Relaxed structures: ScIr2Ga7

In ScIr2Ga7, one Ga atom in 21 (4-fold site) was replaced by Al or Hg. All runs used one cell of 30 atoms, in which the atoms and the lattice relaxed.

ScIr2Ga7 (Fmmm), relaxed in r2SCAN:
{"group": "Fmmm", "cell": {"a": 5.868, "b": 5.876, "c": 19.769}, "sites": [["Ga", "4b", 0, 0, 0.5], ["Ga", "8f", 0.25, 0.25, 0.25], ["Ga", "16j", 0.25, 0.25, 0.1024], ["Ir", "8i", 0, 0, 0.1698], ["Sc", "4a", 0, 0, 0]]}

ScIr2Ga7 (Fmmm), relaxed in PBEsol:
{"group": "Fmmm", "cell": {"a": 5.842, "b": 5.849, "c": 19.715}, "sites": [["Ga", "4b", 0, 0, 0.5], ["Ga", "8f", 0.25, 0.25, 0.25], ["Ga", "16j", 0.25, 0.25, 0.1017], ["Ir", "8i", 0, 0, 0.1699], ["Sc", "4a", 0, 0, 0]]}

Al substituting for Ga (4-fold site) in ScIr2Ga7 (Fmmm), 1 in 21, relaxed in r2SCAN:
30
Lattice="4.1457 4.1476 0 4.1542 -8.3037 0 -2.0729 -2.0738 -9.8889" pbc="T T T"
Ga -0.018 -4.152 -9.861
Ga 0.021 0.002 -9.861
Ga 2.071 -8.298 -7.878
Ga 4.159 -6.248 -7.873
Ga 2.087 -4.156 -7.878
Ga 0.001 -2.075 -7.875
Ga 4.144 -2.059 -7.873
Al 2.074 -0.001 -7.782
Ir 2.079 -6.227 -6.541
Ir 6.228 -6.223 -6.537
Ir 2.075 -2.084 -6.537
Ga 4.16 -6.231 -4.947
Ga 2.074 -4.176 -4.937
Ga 6.229 -4.131 -4.937
Ga 0.001 -2.075 -4.949
Ga 4.143 -2.075 -4.947
Ga 2.074 -0.001 -4.949
Ir 4.151 -4.153 -3.362
Ir 0.004 -0.004 -3.358
Ir 4.145 0.001 -3.358
Ga 4.154 -6.227 -2.032
Ga 6.227 -4.159 -2.028
Ga 2.076 -4.147 -2.028
Ga 4.148 -2.08 -2.032
Ga 2.074 -0.001 -2.022
Ga 4.147 2.072 -2.024
Sc 4.153 -8.287 -0.015
Sc 4.151 -4.153 -0.012
Ga 6.224 -2.079 0
Sc 4.15 -0.019 -0.015

Al substituting for Ga (4-fold site) in ScIr2Ga7 (Fmmm), 1 in 21, relaxed in PBEsol:
30
Lattice="4.126 4.1295 0 4.1344 -8.2674 0 -2.063 -2.0647 -9.8645" pbc="T T T"
Ga -0.016 -4.13 -9.842
Ga 0.019 -0.002 -9.842
Ga 2.063 -8.261 -7.873
Ga 4.139 -6.219 -7.867
Ga 2.075 -4.138 -7.873
Ga 0.001 -2.066 -7.869
Ga 4.124 -2.051 -7.867
Al 2.064 -0.001 -7.775
Ir 2.069 -6.2 -6.524
Ir 6.198 -6.192 -6.516
Ir 2.065 -2.078 -6.516
Ga 4.139 -6.203 -4.934
Ga 2.065 -4.157 -4.925
Ga 6.199 -4.113 -4.925
Ga 0.001 -2.066 -4.935
Ga 4.124 -2.067 -4.934
Ga 2.064 -0.001 -4.935
Ir 4.132 -4.135 -3.355
Ir 0.004 -0.003 -3.353
Ir 4.125 0 -3.353
Ga 4.136 -6.2 -2.011
Ga 2.066 -4.13 -2.007
Ga 6.197 -4.14 -2.007
Ga 4.128 -2.07 -2.011
Ga 2.064 -0.001 -2.003
Ga 4.127 2.063 -2.005
Sc 4.132 -8.252 -0.015
Sc 4.132 -4.135 -0.012
Ga 6.195 -2.07 -0.001
Sc 4.131 -0.018 -0.015

Hg substituting for Ga (4-fold site) in ScIr2Ga7 (Fmmm), 1 in 21, relaxed in r2SCAN:
30
Lattice="4.143 4.1944 0 4.148 -8.3935 0 -2.0715 -2.0972 -9.9206" pbc="T T T"
Sc 2.075 -6.295 -9.914
Hg 2.072 -0.001 -8.023
Ga 2.134 -8.389 -7.895
Ga 4.196 -6.231 -7.854
Ga 2.016 -4.2 -7.895
Ga 4.097 -2.164 -7.854
Ga 0.001 -2.098 -7.826
Ir 2.075 -6.295 -6.597
Ir 6.234 -6.183 -6.422
Ir 2.059 -2.212 -6.422
Ga 2.072 -0.001 -4.985
Ga 4.121 -6.296 -4.941
Ga 2.07 -4.263 -4.948
Ga 6.223 -4.132 -4.948
Ga 0.001 -2.098 -4.888
Ga 4.171 -2.1 -4.941
Ir 4.146 -4.198 -3.373
Ir 0.008 0.005 -3.365
Ir 4.137 -0.007 -3.365
Ga 4.138 -6.281 -2.063
Ga 4.154 -2.114 -2.063
Ga 2.075 -4.216 -2.041
Ga 6.218 -4.179 -2.041
Ga 2.072 -0.001 -2.029
Ga 4.144 2.096 -2.036
Ga 6.203 -6.285 -0.069
Ga 2.09 -2.11 -0.069
Sc 4.143 -8.324 -0.05
Ga 6.218 -2.1 -0.004
Sc 4.149 -0.071 -0.05

Hg substituting for Ga (4-fold site) in ScIr2Ga7 (Fmmm), 1 in 21, relaxed in PBEsol:
30
Lattice="4.1223 4.1743 0 4.1298 -8.3559 0 -2.0611 -2.0871 -9.8924" pbc="T T T"
Sc 2.066 -6.266 -9.89
Hg 2.062 -0.001 -8.004
Ga 2.121 -8.35 -7.888
Ga 4.175 -6.21 -7.85
Ga 2.011 -4.183 -7.888
Ga 4.079 -2.148 -7.85
Ga 0.001 -2.088 -7.822
Ir 2.066 -6.266 -6.573
Ir 6.204 -6.157 -6.407
Ir 2.051 -2.202 -6.407
Ga 2.062 -0.001 -4.98
Ga 4.105 -6.265 -4.927
Ga 2.061 -4.244 -4.932
Ga 6.194 -4.114 -4.932
Ga 0.001 -2.088 -4.877
Ga 4.15 -2.093 -4.927
Ir 4.127 -4.179 -3.364
Ir 0.011 0.006 -3.359
Ir 4.113 -0.009 -3.359
Ga 4.121 -6.254 -2.042
Ga 2.063 -4.197 -2.02
Ga 6.192 -4.161 -2.02
Ga 4.134 -2.104 -2.042
Ga 2.062 -0.001 -2.007
Ga 4.124 2.086 -2.019
Ga 6.177 -6.255 -0.06
Ga 2.078 -2.103 -0.06
Sc 4.127 -8.288 -0.047
Ga 6.188 -2.092 -0.002
Sc 4.128 -0.07 -0.047
